Relaxed structures from a DFT study of these cases:
- a Ga vacancy with added H near the interface of amorphous HfO2 on amorphous InGa3Zn2O8
- a Ga vacancy near the interface of amorphous HfO2 on amorphous InGa3Zn2O8

They can include metastable forms and reference structures, such as a clean host or a free molecule. Learned potentials proposed many of the starting structures, and made any amorphous part.

A periodic cell (Ga29HHf40In10O160Zn20, charge -2), relaxed in r2SCAN:
260
Lattice="11 0 0 0 11 0 0 0 25.96" pbc="T T T"
O 6.28 8.372 0.003
Ga 0.859 4.837 0.188
O 0.632 1.338 0.38
Ga 1.808 9.346 0.547
O 4.506 5.736 0.729
O 4.281 10.986 0.661
O 0.534 8.037 0.799
O 10.263 5.819 0.94
O 3.446 8.452 0.908
Zn 4.766 1.887 0.992
In 9.733 2.442 1.099
O 7.673 9.969 1.311
Zn 7.276 0.862 1.718
O 1.829 5.508 1.667
O 7.17 5.86 1.696
Zn 7.069 7.97 1.79
In 9.772 9.824 1.81
O 1.032 10.363 1.914
Ga 1.399 1.297 2.133
O 6.214 2.617 2.144
Zn 5.714 4.573 2.1
Ga 4.5 9.776 2.098
O 3.154 2.034 2.177
Ga 0.496 6.764 2.258
O 9.027 7.782 2.301
O 0.582 3.043 2.383
O 9.326 0.863 2.465
O 8.863 3.712 2.544
Ga 8.876 5.593 2.532
In 3.459 6.774 2.473
Zn 2.635 3.849 2.703
O 5.228 8.082 2.854
O 5.757 0.064 2.995
O 1.688 7.852 3.146
O 4.242 4.917 3.374
O 10.572 5.787 3.545
O 3.32 10.164 3.459
Zn 4.036 1.004 3.716
Zn 7.55 2.855 3.658
Ga 1.469 9.66 3.72
Ga 0.175 4.073 3.907
O 10.315 9.648 3.929
O 1.168 0.761 4.039
O 8.137 6.056 4.263
In 10.082 0.796 4.51
O 1.912 4.311 4.543
In 9.062 7.95 4.461
Ga 6.742 10.676 4.489
O 7.109 8.906 4.644
Ga 5.465 7.893 4.717
O 8.014 1.014 4.925
O 3.473 6.934 4.863
O 10.246 2.963 5.033
O 6.583 3.592 5.093
Ga 3.476 5.084 5.174
O 3.667 1.948 5.284
Ga 7.227 5.208 5.584
O 1.623 9.357 5.583
O 5.88 6.438 5.719
O 5.885 0.27 5.994
In 1.897 1.152 6.029
Ga 2.787 8.079 6.126
Zn 5.058 2.888 6.184
O 4.606 8.729 6.321
O 9.762 7.894 6.366
O 10.804 0.301 6.521
Zn 0.028 9.274 6.735
Ga 7.49 1.148 6.795
Ga 10.473 3.404 6.817
O 4.074 4.524 6.825
Ga 4.769 10.399 7.146
O 1.057 2.578 7.305
O 10.563 5.14 7.258
O 7.939 5.242 7.304
Zn 5.688 7.254 7.428
O 3.042 10.985 7.414
O 9.107 2.327 7.582
O 6.338 2.365 7.574
Ga 9.11 6.711 7.67
O 2.09 7.507 7.708
O 8.345 10.779 7.768
O 7.435 7.764 8.091
Ga 9.972 0.609 8.227
Zn 0.836 6.003 8.342
O 5.815 10.485 8.628
In 7.72 3.647 8.709
O 0.386 9.894 8.666
Ga 4.189 4.657 8.766
O 4.583 6.653 8.881
Ga 7.466 9.454 8.862
Ga 2.214 10.302 8.934
Zn 1.789 2.594 9
O 10.341 7.119 8.976
O 3.771 2.845 9.122
Zn 5.49 1.574 9.2
Ga 2.897 7.407 9.443
O 2.388 5.472 9.53
O 5.968 4.571 9.569
O 3.54 9.192 9.566
O 1.982 0.735 10.008
Ga 10.706 8.627 9.977
O 9.93 1.059 10.052
O 7.233 2.029 10.077
O 8.958 9.4 10.122
In 6.341 6.581 10.212
O 6.433 8.831 10.446
O 8.748 4.231 10.58
O 1.415 7.891 10.593
Ga 4.922 9.924 10.694
O 4.87 0.753 10.821
O 1.191 3.072 10.753
H 8.793 5.233 10.756
Ga 8.327 0.874 11.033
O 8.199 6.78 10.964
Zn 0.485 0.45 11.158
In 3.3 2.014 11.22
Ga 1.82 4.812 11.283
Zn 7.164 3.406 11.588
O 3.51 4.067 11.649
Ga 8.021 8.579 11.583
O 0.097 5.241 11.746
O 0.083 9.599 11.848
O 5.064 6.705 11.88
In 10.269 3.225 11.961
O 7.718 10.63 12.238
O 4.587 9.413 12.414
O 8.331 2.078 12.52
Ga 4.669 5.097 12.536
Ga 1.159 8.055 12.485
O 10.965 1.329 12.827
O 2.844 0.944 12.944
O 2.187 6.399 12.859
O 6.147 4.095 12.976
Zn 5.745 8.074 13.18
O 7.653 8.166 13.325
Zn 10.314 10.379 13.431
O 1.363 3.678 13.487
O 10.67 7.436 13.478
Zn 3.474 10.224 13.635
O 9.725 4.176 13.821
Hf 0.295 5.496 13.796
Hf 7.426 0.775 14.048
Hf 1.556 1.89 14.119
O 2.134 8.678 14.076
O 4.276 5.249 14.395
Zn 8.972 7.45 14.513
O 5.746 2.001 14.703
Hf 3.179 6.95 14.693
O 8.899 10.643 14.751
Hf 5.687 3.99 15.032
O 4.949 7.947 14.96
O 0.471 10.73 15.032
O 8.496 2.121 15.334
O 6.11 10.597 15.281
O 1.669 5.711 15.363
O 3.088 2.449 15.523
O 3.28 10.606 15.542
O 7.282 5.042 15.585
O 10.05 5.955 15.614
Hf 9.105 4.101 15.76
O 0.482 2.069 15.853
Hf 9.928 0.822 16.105
Hf 4.609 0.983 16.106
O 7.955 7.894 16.136
Hf 1.564 9.462 16.134
Hf 6.166 8.848 16.41
O 2.718 7.707 16.609
O 10.989 8.108 16.72
O 5.398 3.923 17.043
O 10.942 4.088 17.015
Hf 0.64 6.184 17.026
Hf 1.847 2.971 17.154
O 10.09 10.373 17.521
O 5.946 1.192 17.627
O 5.474 7.168 17.552
O 8.431 4.26 17.71
Hf 9.128 8.479 17.73
Hf 6.832 5.599 17.785
O 9.511 1.814 17.898
O 3.49 1.86 17.916
O 4.938 9.697 17.94
O 7.483 9.679 17.917
O 2.124 10.121 17.895
O 2.159 4.821 18.008
Hf 3.682 8.075 18.423
O 1.039 1.816 18.627
O 8.228 6.83 18.669
Hf 5.272 2.825 18.804
Hf 10.049 3.634 18.867
O 10.745 5.755 18.891
O 1.655 7.526 19.006
Hf 6.391 10.913 19.211
Hf 10.051 0.41 19.265
Hf 2.654 0.496 19.324
O 6.064 4.758 19.421
O 10.121 8.426 19.55
O 3.83 6.44 19.665
O 6.911 2.086 19.804
Hf 1.767 5.625 19.896
O 4.619 0.919 20.008
O 3.245 9.416 20.101
O 8.341 10.798 20.133
O 8.846 4.514 20.248
O 0.757 10.783 20.195
O 0.704 3.918 20.341
O 4.171 3.43 20.431
Hf 9.453 6.488 20.422
O 9.827 2.082 20.474
Hf 0.957 8.764 20.509
O 6.124 9.727 20.94
O 2.352 1.597 21.158
Hf 4.732 5.311 21.162
Hf 7.626 3.24 21.275
O 0.391 6.787 21.268
O 8.043 7.672 21.312
Hf 0.545 2.298 21.513
O 2.647 5.583 21.734
Hf 8.086 9.614 21.809
Hf 4.354 9.034 21.862
O 10.243 9.468 21.934
Hf 4.206 1.996 21.991
O 6.632 4.885 21.973
O 5.282 7.167 22.011
O 2.269 8.43 22.158
O 6.222 2.127 22.503
O 9.127 5.697 22.461
O 4.216 10.95 22.525
O 8.694 2.798 22.947
O 4.232 3.961 22.898
Hf 7.228 6.657 22.933
O 0.462 3.467 23.125
Hf 1.617 6.746 23.063
O 0.41 0.926 23.231
O 7.186 8.691 23.491
O 8.649 10.753 23.494
Hf 10.643 10.144 23.737
Hf 9.645 4.373 23.868
O 3.16 1.704 24.026
O 0.302 8.191 23.955
O 4.269 8.912 24.018
Hf 7.099 2.193 24.4
O 3.094 6.35 24.397
O 0.302 5.78 24.507
O 5.783 5.95 24.457
Hf 3.914 10.851 24.558
O 6.061 0.3 24.685
Hf 1.258 2.169 24.656
O 8.465 6.569 24.722
Hf 4.133 4.471 24.78
O 1.914 10.281 24.946
O 8.011 3.93 25.049
Hf 7.479 9.945 25.147
O 5.414 2.993 25.398
Hf 10.178 7.346 25.393
Hf 4.622 7.441 25.359
O 10.661 3.488 25.522
O 2.319 3.816 25.465
O 9.589 9.408 25.511
Zn 7.188 5.484 25.803
O 8.203 1.284 25.883

A periodic cell (Ga29HHf40In10O160Zn20, charge -2), relaxed in r2SCAN:
260
Lattice="11 0 0 0 11 0 0 0 25.96" pbc="T T T"
Ga 0.855 4.837 0.189
O 0.627 1.333 0.374
Ga 1.805 9.34 0.542
O 4.5 5.738 0.725
O 4.269 10.988 0.662
O 0.553 8.013 0.789
O 10.256 5.811 0.94
O 3.446 8.455 0.906
Zn 4.756 1.887 0.999
In 9.722 2.443 1.092
O 7.651 9.981 1.311
Zn 7.264 0.87 1.72
O 1.824 5.503 1.669
O 7.161 5.857 1.685
Zn 7.056 7.968 1.774
In 9.757 9.84 1.795
O 1.026 10.354 1.907
Ga 1.385 1.292 2.131
O 6.21 2.617 2.138
Zn 5.712 4.571 2.103
Ga 4.484 9.783 2.107
O 3.143 2.028 2.186
Ga 0.489 6.757 2.26
O 9.016 7.787 2.265
O 0.575 3.043 2.374
O 9.322 0.868 2.459
O 8.851 3.704 2.543
Ga 8.865 5.58 2.522
In 3.453 6.774 2.462
Zn 2.627 3.848 2.696
O 5.223 8.084 2.842
O 5.727 0.076 3.003
O 1.68 7.843 3.152
O 4.235 4.918 3.369
O 10.556 5.782 3.542
O 3.303 10.153 3.476
Zn 4.003 1.004 3.737
Zn 7.536 2.85 3.666
Ga 1.443 9.653 3.721
Ga 0.165 4.068 3.898
O 10.293 9.649 3.906
O 1.153 0.754 4.036
O 8.11 6.053 4.24
In 9.017 7.963 4.413
In 10.066 0.779 4.515
O 1.901 4.318 4.535
Ga 6.71 10.697 4.499
O 7.082 8.929 4.637
Ga 5.448 7.899 4.705
O 7.989 1.042 4.897
O 3.496 6.94 4.855
O 10.242 2.952 5.022
O 6.542 3.604 5.082
Ga 3.464 5.084 5.165
O 3.648 1.939 5.317
Ga 7.212 5.206 5.58
O 1.567 9.328 5.582
O 5.927 6.496 5.753
O 5.872 0.289 6.017
In 1.866 1.142 6.038
Ga 2.774 8.087 6.103
Zn 5.037 2.898 6.218
O 9.666 7.913 6.324
O 4.589 8.749 6.307
O 10.808 0.285 6.524
Ga 7.504 1.198 6.776
Ga 10.459 3.385 6.806
O 4.073 4.562 6.823
Zn 10.997 9.222 6.793
Ga 4.73 10.418 7.139
O 10.597 5.135 7.222
O 1.053 2.596 7.304
O 7.972 5.206 7.277
Zn 5.647 7.31 7.432
O 2.993 10.954 7.42
O 9.088 2.312 7.543
O 6.337 2.377 7.591
Ga 9.201 6.601 7.56
O 2.081 7.514 7.683
O 8.332 10.768 7.679
Ga 9.967 0.577 8.24
Zn 0.859 5.991 8.339
O 7.414 7.692 8.298
O 5.765 10.39 8.64
O 0.284 9.905 8.732
In 7.773 3.616 8.781
Ga 4.208 4.705 8.774
O 10.392 7.222 8.796
Ga 7.434 9.515 8.847
O 4.566 6.707 8.903
Zn 1.799 2.648 8.992
Ga 2.136 10.304 8.953
O 3.802 2.879 9.097
Zn 5.485 1.56 9.198
Ga 2.845 7.423 9.431
O 6.021 4.666 9.504
O 2.384 5.504 9.539
O 3.471 9.193 9.577
O 1.977 0.775 9.985
O 9.987 1.237 10.012
O 7.194 1.946 10.088
In 6.459 6.647 10.074
Ga 10.57 8.563 10.085
O 8.751 9.91 10.162
O 6.452 8.766 10.529
O 8.693 4.212 10.578
O 1.348 7.908 10.596
Ga 4.877 9.867 10.687
O 4.807 0.689 10.769
O 1.261 3.134 10.761
Ga 8.346 0.79 10.953
O 9.095 7.587 11.009
Zn 0.469 0.516 11.123
In 3.324 2.049 11.185
Ga 1.881 4.864 11.356
H 9.445 6.85 11.536
Zn 7.285 3.366 11.635
O 3.616 4.124 11.556
O 0.108 5.296 11.728
Ga 7.961 8.979 11.737
In 10.232 3.283 11.79
O 0.049 9.671 11.841
O 5.49 6.572 11.885
O 7.483 10.718 12.311
O 4.482 9.274 12.378
O 8.457 1.976 12.491
Ga 4.839 5.028 12.487
Ga 1.17 8.098 12.479
O 0.106 1.412 12.83
O 2.238 6.446 12.8
O 2.977 1.028 12.975
O 6.169 3.896 13.035
Zn 5.747 8.041 13.192
O 7.656 8.088 13.295
O 1.537 3.811 13.418
Zn 10.425 10.522 13.444
O 10.702 7.439 13.471
Zn 3.502 10.248 13.617
O 9.795 4.146 13.795
Hf 0.31 5.495 13.78
Hf 7.451 0.848 14.078
Hf 1.668 2.031 14.07
O 2.138 8.692 14.072
O 4.318 5.29 14.302
Zn 9.035 7.546 14.521
Hf 3.193 6.96 14.66
O 8.937 10.693 14.717
O 5.791 1.984 14.8
O 4.958 7.952 14.964
Hf 5.592 3.961 15.083
O 0.467 10.682 15.083
O 8.569 2.156 15.342
O 1.691 5.732 15.339
O 6.14 10.585 15.3
O 3.217 2.555 15.53
O 3.281 10.625 15.522
O 7.222 5.017 15.578
O 10.061 5.968 15.589
Hf 9.074 4.147 15.72
O 0.609 2.049 15.814
Hf 9.993 0.846 16.096
Hf 4.641 0.943 16.147
O 7.993 7.931 16.119
Hf 1.595 9.448 16.14
Hf 6.188 8.848 16.414
O 2.75 7.7 16.604
O 0.008 8.101 16.733
O 10.957 4.075 16.977
Hf 0.649 6.171 17.008
O 5.387 3.956 17.101
Hf 1.894 2.976 17.155
O 10.071 10.384 17.519
O 5.497 7.175 17.566
O 5.987 1.199 17.653
O 8.448 4.273 17.686
Hf 9.145 8.484 17.739
Hf 6.829 5.586 17.805
O 3.516 1.835 17.912
O 9.555 1.823 17.891
O 4.934 9.724 17.91
O 7.479 9.653 17.949
O 2.149 10.111 17.902
O 2.169 4.83 17.995
Hf 3.696 8.081 18.421
O 1.074 1.818 18.618
O 8.239 6.828 18.665
Hf 5.288 2.818 18.832
Hf 10.069 3.641 18.843
O 10.76 5.759 18.874
O 1.677 7.535 19.014
Hf 6.412 10.914 19.227
Hf 10.066 0.416 19.265
Hf 2.668 0.493 19.329
O 6.099 4.744 19.459
O 10.135 8.427 19.555
O 3.847 6.431 19.658
O 6.931 2.083 19.824
Hf 1.783 5.633 19.891
O 4.633 0.926 20.019
O 3.27 9.417 20.105
O 8.359 10.802 20.136
O 8.862 4.514 20.229
O 0.771 10.779 20.185
O 0.721 3.924 20.326
O 4.169 3.435 20.435
Hf 9.462 6.487 20.414
O 9.847 2.089 20.466
Hf 0.968 8.765 20.513
O 6.138 9.733 20.953
O 2.357 1.598 21.16
Hf 4.735 5.314 21.174
Hf 7.636 3.262 21.276
O 0.399 6.784 21.263
O 8.058 7.675 21.311
Hf 0.554 2.315 21.512
O 2.653 5.591 21.733
Hf 8.106 9.617 21.813
Hf 4.364 9.039 21.867
O 10.259 9.477 21.937
Hf 4.208 1.999 22
O 6.634 4.89 21.993
O 5.291 7.172 22.011
O 2.272 8.433 22.162
O 9.132 5.69 22.446
O 6.223 2.136 22.504
O 4.217 10.954 22.529
O 8.695 2.807 22.948
O 4.229 3.965 22.903
Hf 7.237 6.663 22.931
O 0.463 3.481 23.125
Hf 1.616 6.748 23.064
O 0.414 0.933 23.227
O 7.204 8.694 23.493
O 8.661 10.755 23.498
Hf 10.656 10.149 23.743
Hf 9.64 4.384 23.874
O 3.158 1.706 24.029
O 0.293 8.188 23.954
O 4.271 8.915 24.019
Hf 7.094 2.196 24.398
O 3.094 6.354 24.395
O 0.302 5.782 24.512
O 5.783 5.953 24.456
Hf 3.908 10.853 24.56
O 6.053 0.303 24.681
Hf 1.254 2.175 24.655
O 8.476 6.541 24.711
Hf 4.131 4.474 24.786
O 1.904 10.275 24.938
O 8.016 3.919 25.064
Hf 7.479 9.959 25.147
O 5.41 2.995 25.401
Hf 10.175 7.348 25.4
Hf 4.624 7.444 25.357
O 10.66 3.486 25.52
O 2.318 3.817 25.469
O 9.593 9.411 25.52
Zn 7.181 5.476 25.796
O 8.198 1.272 25.874
O 6.288 8.371 25.948

A periodic cell (Ga29HHf40In10O160Zn20, charge -2), relaxed in r2SCAN:
260
Lattice="11 0 0 0 11 0 0 0 25.96" pbc="T T T"
O 6.283 8.374 0.003
Ga 0.858 4.841 0.182
O 0.634 1.336 0.378
Ga 1.807 9.345 0.546
O 4.509 5.739 0.723
O 4.285 10.984 0.659
O 0.535 8.034 0.8
O 10.261 5.821 0.941
O 3.446 8.452 0.904
Zn 4.766 1.886 0.987
In 9.736 2.434 1.097
O 7.672 9.969 1.315
Zn 7.275 0.858 1.721
O 1.828 5.502 1.664
O 7.169 5.854 1.697
Zn 7.067 7.964 1.789
In 9.769 9.816 1.819
O 1.028 10.356 1.917
Ga 1.398 1.289 2.135
O 6.216 2.606 2.138
Zn 5.721 4.562 2.105
Ga 4.499 9.772 2.096
O 3.154 2.026 2.175
Ga 0.498 6.759 2.259
O 9.022 7.779 2.306
O 0.582 3.033 2.385
O 9.331 0.856 2.469
O 8.864 3.704 2.539
Ga 8.879 5.585 2.528
In 3.462 6.764 2.462
Zn 2.632 3.841 2.695
O 5.226 8.076 2.852
O 5.756 0.056 3.001
O 1.696 7.843 3.145
O 4.24 4.907 3.365
O 10.576 5.781 3.545
O 3.321 10.162 3.458
Zn 4.04 1.003 3.716
Zn 7.556 2.839 3.654
Ga 1.477 9.65 3.722
Ga 0.175 4.064 3.907
O 10.31 9.631 3.943
O 1.168 0.749 4.044
O 8.146 6.037 4.263
In 10.081 0.784 4.516
O 1.913 4.296 4.54
In 9.051 7.935 4.469
Ga 6.736 10.661 4.495
Ga 5.453 7.877 4.714
O 7.101 8.89 4.653
O 8.011 0.995 4.929
O 3.48 6.914 4.865
O 10.237 2.957 5.029
O 6.562 3.581 5.067
Ga 3.48 5.061 5.169
O 3.674 1.943 5.287
Ga 7.229 5.18 5.577
O 1.623 9.329 5.581
O 5.906 6.436 5.718
O 5.888 0.239 6.012
In 1.904 1.146 6.029
Ga 2.775 8.043 6.134
Zn 5.065 2.877 6.197
O 4.595 8.703 6.326
O 9.722 7.881 6.397
O 10.813 0.281 6.519
Zn 0.023 9.254 6.713
Ga 7.495 1.12 6.804
Ga 10.462 3.381 6.816
O 4.087 4.524 6.824
Ga 4.769 10.367 7.158
O 1.061 2.581 7.292
O 10.584 5.123 7.261
O 7.97 5.173 7.278
Zn 5.675 7.235 7.418
O 3.047 10.974 7.415
O 6.347 2.343 7.575
O 9.113 2.27 7.56
Ga 9.157 6.608 7.647
O 2.05 7.48 7.708
O 8.343 10.72 7.759
Ga 9.968 0.565 8.226
O 7.413 7.645 8.222
Zn 0.825 5.949 8.42
O 5.816 10.391 8.644
O 0.377 9.869 8.652
In 7.768 3.594 8.75
Ga 4.217 4.67 8.772
O 4.573 6.659 8.878
Ga 7.481 9.407 8.873
Ga 2.203 10.307 8.934
Zn 1.8 2.629 8.984
O 10.291 7.042 9.044
O 3.785 2.862 9.113
Zn 5.464 1.566 9.192
Ga 2.88 7.397 9.433
O 6.01 4.609 9.545
O 2.395 5.481 9.56
O 3.518 9.176 9.557
O 1.95 0.755 9.978
O 9.907 1.026 10.044
Ga 10.713 8.609 9.957
O 7.16 1.98 10.082
O 8.974 9.347 10.125
In 6.402 6.599 10.158
O 8.795 4.099 10.515
O 6.468 8.807 10.504
O 1.394 7.909 10.591
O 1.227 3.104 10.743
Ga 4.912 9.888 10.672
O 4.8 0.709 10.773
H 8.966 6.292 10.894
Ga 8.308 0.943 11.044
Zn 0.471 0.473 11.15
In 3.288 2.021 11.209
O 8.207 6.836 11.157
Ga 1.86 4.825 11.345
Zn 7.268 3.524 11.585
O 3.568 4.075 11.627
O 0.116 5.304 11.724
Ga 8.023 8.786 11.683
In 10.249 3.305 11.837
O 5.165 6.692 11.85
O 0.094 9.638 11.877
O 7.766 10.643 12.233
O 4.56 9.396 12.4
Ga 4.725 5.101 12.519
Ga 1.151 8.085 12.489
O 8.25 2.075 12.57
O 10.94 1.409 12.786
O 2.213 6.436 12.845
O 2.812 0.961 12.942
O 6.199 4.113 12.986
Zn 5.73 8.068 13.177
O 1.44 3.753 13.417
O 7.636 8.207 13.367
Zn 10.336 10.462 13.438
O 10.658 7.445 13.459
Zn 3.467 10.246 13.622
O 9.766 4.162 13.807
Hf 0.296 5.513 13.782
Hf 7.422 0.84 14.076
Hf 1.524 1.963 14.075
O 2.122 8.691 14.087
O 4.298 5.268 14.375
Zn 8.976 7.469 14.524
O 5.721 2.029 14.711
Hf 3.181 6.958 14.691
O 8.912 10.692 14.749
Hf 5.723 4.025 15.023
O 4.946 7.958 14.961
O 0.497 10.796 15.045
O 6.104 10.621 15.289
O 8.463 2.151 15.363
O 1.672 5.716 15.354
O 3.036 2.431 15.52
O 3.305 10.59 15.539
O 7.315 5.074 15.577
O 10.065 5.974 15.601
O 0.412 2.175 15.787
Hf 9.137 4.119 15.756
Hf 9.93 0.858 16.109
Hf 4.594 1 16.106
O 7.957 7.909 16.145
Hf 1.57 9.486 16.123
Hf 6.169 8.873 16.405
O 2.706 7.708 16.609
O 10.99 8.132 16.711
O 5.412 3.953 17.032
O 10.95 4.128 17.035
Hf 0.66 6.215 17.025
Hf 1.829 2.992 17.139
O 5.475 7.189 17.548
O 10.104 10.398 17.516
O 5.94 1.212 17.624
O 8.441 4.285 17.702
Hf 9.134 8.505 17.73
Hf 6.843 5.627 17.779
O 9.505 1.838 17.903
O 3.49 1.894 17.915
O 4.947 9.713 17.948
O 7.492 9.709 17.91
O 2.147 10.127 17.89
O 2.172 4.836 18.004
Hf 3.683 8.094 18.417
O 1.033 1.805 18.583
O 8.235 6.855 18.671
Hf 5.275 2.852 18.792
Hf 10.043 3.657 18.87
O 10.752 5.781 18.893
O 1.656 7.542 19.001
Hf 6.392 10.935 19.209
Hf 10.055 0.427 19.263
Hf 2.658 0.512 19.314
O 6.066 4.785 19.412
O 10.127 8.451 19.549
O 3.832 6.463 19.665
O 6.91 2.107 19.798
Hf 1.771 5.638 19.891
O 4.619 0.934 20.005
O 3.245 9.431 20.101
O 8.344 10.817 20.134
O 8.844 4.535 20.248
O 0.764 10.8 20.188
O 0.712 3.924 20.326
O 4.181 3.446 20.426
Hf 9.458 6.508 20.421
O 9.832 2.099 20.474
Hf 0.964 8.78 20.508
O 6.129 9.745 20.941
O 2.352 1.619 21.145
Hf 4.736 5.327 21.156
Hf 7.626 3.254 21.275
O 0.395 6.803 21.267
O 8.048 7.689 21.313
Hf 0.546 2.315 21.517
O 2.648 5.593 21.73
Hf 8.089 9.631 21.808
Hf 4.358 9.047 21.857
O 10.249 9.484 21.935
Hf 4.208 2.007 21.983
O 6.634 4.897 21.97
O 5.289 7.18 22.01
O 2.272 8.441 22.159
O 6.225 2.136 22.5
O 9.131 5.709 22.46
O 4.214 10.962 22.521
O 8.696 2.809 22.945
O 4.233 3.969 22.894
Hf 7.232 6.669 22.931
O 0.464 3.481 23.127
Hf 1.619 6.756 23.06
O 0.414 0.935 23.229
O 7.195 8.7 23.494
O 8.653 10.764 23.497
Hf 10.646 10.153 23.739
Hf 9.641 4.385 23.872
O 3.159 1.711 24.025
O 0.3 8.198 23.955
O 4.274 8.921 24.014
Hf 7.101 2.196 24.398
O 3.095 6.357 24.393
O 0.303 5.787 24.508
O 5.785 5.956 24.453
Hf 3.914 10.858 24.555
O 6.061 0.306 24.682
Hf 1.26 2.175 24.657
O 8.468 6.563 24.723
Hf 4.135 4.476 24.776
O 1.914 10.284 24.945
O 8.012 3.93 25.053
Hf 7.481 9.953 25.15
O 5.415 2.997 25.395
Hf 4.625 7.447 25.353
Hf 10.178 7.352 25.393
O 10.661 3.49 25.522
O 2.32 3.821 25.463
O 9.59 9.411 25.513
Zn 7.183 5.484 25.802
O 8.203 1.28 25.882
